Relaxed structures from a DFT study of these cases:
- Cl in place of one Al atom in the top plane of the Al/Rh-terminated RhAl(110) surface
- Cl in place of one Al atom 2.2 Å below the Al/Rh-terminated RhAl(110) surface
- Cl in place of one Al atom 4.3 Å below the Al/Rh-terminated RhAl(110) surface

They can include metastable forms, forms that only their symmetry keeps from distorting, and reference structures, such as a clean host or a free molecule. Many lattices were held, and may come from another functional. Learned potentials proposed many of the starting structures, and made any amorphous part.

A slab (35 Al, 1 Cl and 36 Rh atoms), relaxed in rev-vdW-DF2 with the first 24 atoms held:
72
Lattice="8.9631 0 0 -2.9877 8.4505 0 0 0 24.1" pbc="T T F"
Rh 4.482 0 5.5
Al 1.992 0.704 5.5
Rh -0.498 1.408 5.5
Al 5.975 2.113 5.5
Rh 3.486 2.817 5.5
Al 0.996 3.521 5.5
Rh -1.494 4.225 5.5
Al 4.979 4.929 5.5
Rh 2.49 5.634 5.5
Al 0 6.338 5.5
Rh -2.49 7.042 5.5
Al 3.984 7.746 5.5
Al 0 0 7.613
Rh 6.473 0.704 7.613
Al 3.984 1.408 7.613
Rh 1.494 2.113 7.613
Al -0.996 2.817 7.613
Rh 5.477 3.521 7.613
Al 2.988 4.225 7.613
Rh 0.498 4.929 7.613
Al -1.992 5.634 7.613
Rh 4.482 6.338 7.613
Al 1.992 7.042 7.613
Rh -0.498 7.746 7.613
Rh 4.481 0.001 9.72
Al 1.989 0.703 9.711
Rh -0.498 1.408 9.712
Al 5.976 2.112 9.709
Rh 3.482 2.815 9.723
Al 0.995 3.522 9.713
Rh -1.492 4.228 9.714
Al 4.98 4.931 9.713
Rh 2.495 5.632 9.729
Al 0.001 6.338 9.713
Rh 6.471 7.041 9.717
Al 3.984 7.746 9.714
Rh 6.479 0.711 11.808
Al 3.982 1.41 11.843
Rh 1.477 2.104 11.819
Al -0.997 2.817 11.835
Rh 5.489 3.525 11.807
Rh 0.501 4.93 11.816
Al -1.988 5.638 11.84
Rh 4.49 6.339 11.829
Al 1.989 7.052 11.843
Rh -0.511 7.746 11.811
Al 5.972 8.449 11.841
Al 2.994 4.208 11.854
Rh 8.438 1.401 13.901
Rh 3.491 2.813 13.904
Rh -1.473 4.231 13.892
Rh 2.492 5.628 13.886
Rh -2.486 7.048 13.919
Rh 1.497 8.433 13.876
Al 2.019 0.727 13.975
Al 5.937 2.116 13.971
Al 1.004 3.51 13.963
Al 4.987 4.922 13.962
Al 0.001 6.347 13.966
Al 3.974 7.749 13.966
Rh 1.427 2.091 15.947
Rh 5.559 3.565 15.945
Rh 6.49 0.756 15.95
Rh 0.528 4.94 15.957
Rh 4.459 6.324 15.958
Al 2.004 7.01 16.042
Rh -0.569 7.759 15.956
Al 8.903 0.001 16.12
Al -0.959 2.831 16.124
Al 3.017 4.147 16.074
Al -1.983 5.646 16.126
Cl 4.371 0.247 17.494

A slab (35 Al, 1 Cl and 36 Rh atoms), relaxed in rev-vdW-DF2 with the first 24 atoms held:
72
Lattice="8.9631 0 0 -2.9877 8.4505 0 0 0 24.1" pbc="T T F"
Rh 4.482 0 5.5
Al 1.992 0.704 5.5
Rh -0.498 1.408 5.5
Al 5.975 2.113 5.5
Rh 3.486 2.817 5.5
Al 0.996 3.521 5.5
Rh -1.494 4.225 5.5
Al 4.979 4.929 5.5
Rh 2.49 5.634 5.5
Al 0 6.338 5.5
Rh -2.49 7.042 5.5
Al 3.984 7.746 5.5
Al 0 0 7.613
Rh 6.473 0.704 7.613
Al 3.984 1.408 7.613
Rh 1.494 2.113 7.613
Al -0.996 2.817 7.613
Rh 5.477 3.521 7.613
Al 2.988 4.225 7.613
Rh 0.498 4.929 7.613
Al -1.992 5.634 7.613
Rh 4.482 6.338 7.613
Al 1.992 7.042 7.613
Rh -0.498 7.746 7.613
Rh 4.482 0.001 9.721
Al 1.991 0.704 9.712
Rh 8.464 1.409 9.711
Al 5.976 2.113 9.71
Rh 3.486 2.816 9.722
Al 0.998 3.522 9.714
Rh -1.491 4.227 9.715
Al 4.978 4.931 9.714
Rh 2.489 5.634 9.727
Al 0.002 6.338 9.714
Rh 6.473 7.041 9.712
Al 3.983 7.744 9.714
Rh 6.476 0.709 11.808
Al 3.985 1.41 11.848
Rh 1.487 2.107 11.813
Al -0.991 2.82 11.835
Rh 5.489 3.523 11.809
Rh 0.502 4.932 11.823
Al -1.991 5.635 11.833
Rh 4.483 6.337 11.818
Rh -0.507 7.746 11.811
Al 5.974 8.448 11.83
Al 2.996 4.214 11.856
Al 1.99 7.056 11.857
Rh 4.486 0.002 13.906
Rh 8.457 1.393 13.877
Rh 3.5 2.824 13.902
Rh -1.487 4.234 13.897
Rh 2.504 5.64 13.899
Rh 6.455 7.04 13.887
Al 2.031 0.715 13.976
Al 5.957 2.11 13.975
Al 1.01 3.52 13.964
Al 4.989 4.917 13.979
Al 0.004 6.342 13.963
Al 3.974 7.758 13.977
Rh 1.462 2.093 15.935
Rh -0.575 7.701 15.937
Rh 6.54 0.795 15.998
Rh 5.602 3.511 16.004
Rh 0.559 4.961 15.971
Rh 4.469 6.33 15.972
Al 8.925 0.004 16.102
Al -0.88 2.861 16.09
Al 3.03 4.165 16.07
Al -1.972 5.622 16.126
Al 1.983 7.126 16.071
Cl 5.148 1.834 17.715

A slab (35 Al, 1 Cl and 36 Rh atoms), relaxed in rev-vdW-DF2 with the first 24 atoms held:
72
Lattice="8.9631 0 0 -2.9877 8.4505 0 0 0 24.1" pbc="T T F"
Rh 4.482 0 5.5
Al 1.992 0.704 5.5
Rh -0.498 1.408 5.5
Al 5.975 2.113 5.5
Rh 3.486 2.817 5.5
Al 0.996 3.521 5.5
Rh -1.494 4.225 5.5
Al 4.979 4.929 5.5
Rh 2.49 5.634 5.5
Al 0 6.338 5.5
Rh -2.49 7.042 5.5
Al 3.984 7.746 5.5
Al 0 0 7.613
Rh 6.473 0.704 7.613
Al 3.984 1.408 7.613
Rh 1.494 2.113 7.613
Al -0.996 2.817 7.613
Rh 5.477 3.521 7.613
Al 2.988 4.225 7.613
Rh 0.498 4.929 7.613
Al -1.992 5.634 7.613
Rh 4.482 6.338 7.613
Al 1.992 7.042 7.613
Rh -0.498 7.746 7.613
Rh 4.494 0.004 9.711
Al 1.993 0.698 9.711
Rh 8.462 1.407 9.721
Al 5.975 2.113 9.72
Rh 3.488 2.818 9.721
Al 0.994 3.527 9.711
Rh 7.456 4.221 9.711
Al 4.98 4.93 9.721
Rh 2.504 5.638 9.713
Al 0 6.338 9.712
Rh 6.458 7.037 9.713
Al 3.982 7.746 9.721
Rh 6.471 0.699 11.833
Al 3.986 1.413 11.845
Rh 1.494 2.112 11.808
Al 7.964 2.812 11.845
Rh 5.48 3.526 11.833
Al 2.991 4.226 11.847
Rh 0.509 4.898 11.766
Rh 4.481 6.338 11.835
Rh -0.509 7.778 11.766
Al 5.971 8.449 11.847
Al -1.967 5.646 11.854
Al 1.967 7.03 11.854
Rh 4.487 0.034 13.914
Al 1.978 0.744 13.931
Rh 8.461 1.407 13.92
Rh 3.489 2.818 13.92
Al 1.009 3.481 13.931
Rh 7.464 4.191 13.914
Rh 2.513 5.61 13.922
Rh 6.45 7.066 13.922
Al 5.975 2.112 13.986
Al 4.975 4.938 14.001
Al 3.988 7.737 14.002
Cl 0 6.338 14.364
Rh 6.479 0.71 15.995
Rh 1.494 2.113 16
Rh 5.471 3.515 15.995
Rh 0.533 4.828 15.98
Rh 4.481 6.338 16.019
Rh -0.534 7.847 15.98
Al 8.944 0.011 16.21
Al 3.989 1.424 16.203
Al 7.961 2.802 16.202
Al 3.007 4.214 16.21
Al 6.903 5.602 16.293
Al 2.059 7.073 16.294

A slab (35 Al, 1 Cl and 36 Rh atoms), relaxed in rev-vdW-DF2 with the first 24 atoms held:
72
Lattice="8.9631 0 0 -2.9877 8.4505 0 0 0 24.1" pbc="T T F"
Rh 4.482 0 5.5
Al 1.992 0.704 5.5
Rh -0.498 1.408 5.5
Al 5.975 2.113 5.5
Rh 3.486 2.817 5.5
Al 0.996 3.521 5.5
Rh -1.494 4.225 5.5
Al 4.979 4.929 5.5
Rh 2.49 5.634 5.5
Al 0 6.338 5.5
Rh -2.49 7.042 5.5
Al 3.984 7.746 5.5
Al 0 0 7.613
Rh 6.473 0.704 7.613
Al 3.984 1.408 7.613
Rh 1.494 2.113 7.613
Al -0.996 2.817 7.613
Rh 5.477 3.521 7.613
Al 2.988 4.225 7.613
Rh 0.498 4.929 7.613
Al -1.992 5.634 7.613
Rh 4.482 6.338 7.613
Al 1.992 7.042 7.613
Rh -0.498 7.746 7.613
Rh 4.482 0 9.727
Al 1.99 0.699 9.727
Rh 8.459 1.408 9.718
Al 5.978 2.11 9.727
Rh 3.498 2.775 9.672
Al 0.998 3.523 9.726
Rh -1.494 4.225 9.708
Al 4.977 4.927 9.726
Rh 2.477 5.675 9.672
Al -0.002 6.34 9.727
Rh -2.483 7.042 9.718
Al 3.986 7.751 9.727
Rh 6.473 0.703 11.847
Rh -0.498 7.746 11.847
Al 0 -0.001 11.862
Al 3.986 1.395 11.852
Rh 1.453 2.06 11.854
Al 7.957 2.816 11.865
Rh 5.534 3.506 11.852
Cl 2.988 4.225 11.924
Rh 0.441 4.943 11.852
Al -1.982 5.634 11.865
Rh 4.521 6.389 11.853
Al 1.989 7.054 11.852
Rh 8.453 1.403 13.947
Rh -2.48 7.045 13.947
Rh 1.493 8.45 13.934
Al 1.986 0.697 14.012
Al 5.978 2.11 14.012
Rh 3.493 2.782 13.97
Al 0.975 3.513 14.029
Rh -1.494 4.224 13.958
Al 4.999 4.935 14.03
Rh 2.481 5.666 13.969
Al -0.005 6.338 14.011
Al 3.987 7.751 14.012
Rh 6.467 0.702 16.012
Rh 1.478 2.107 16.023
Rh 5.482 3.522 16.023
Rh 0.492 4.927 16.023
Rh 4.496 6.342 16.023
Rh -0.493 7.747 16.012
Al 8.962 -0.001 16.181
Al 3.974 1.422 16.161
Al 7.96 2.818 16.187
Al 2.987 4.225 16.189
Al -1.986 5.631 16.187
Al 2 7.027 16.161
